Relaxed crystal structures

NiSnAs (Pmn21), relaxed in r2SCAN:
{"group": "Pmn2_1", "cell": {"a": 3.462, "b": 5.065, "c": 6.256}, "sites": [["Ni", "2a", 0, 0.2099, 0], ["Sn", "2a", 0, 0.4479, 0.3624], ["As", "2a", 0, 0.0454, 0.6474]]}

NiSiAs (P21/c), relaxed in r2SCAN:
{"group": "P2_1/c", "cell": {"a": 5.945, "b": 5.844, "c": 5.931, "beta": 121.03}, "sites": [["Ni", "4e", 0.2691, 0.0011, 0.2727], ["Si", "4e", 0.3437, 0.3603, 0.1687], ["As", "4e", 0.1619, 0.6239, 0.3445]]}

Cs2NiAs2 (Immm), relaxed in r2SCAN:
{"group": "Immm", "cell": {"a": 11.117, "b": 7.276, "c": 3.98}, "sites": [["Cs", "4f", 0.1831, 0.5, 0], ["Ni", "2a", 0, 0, 0], ["As", "4h", 0, 0.1709, 0.5]]}
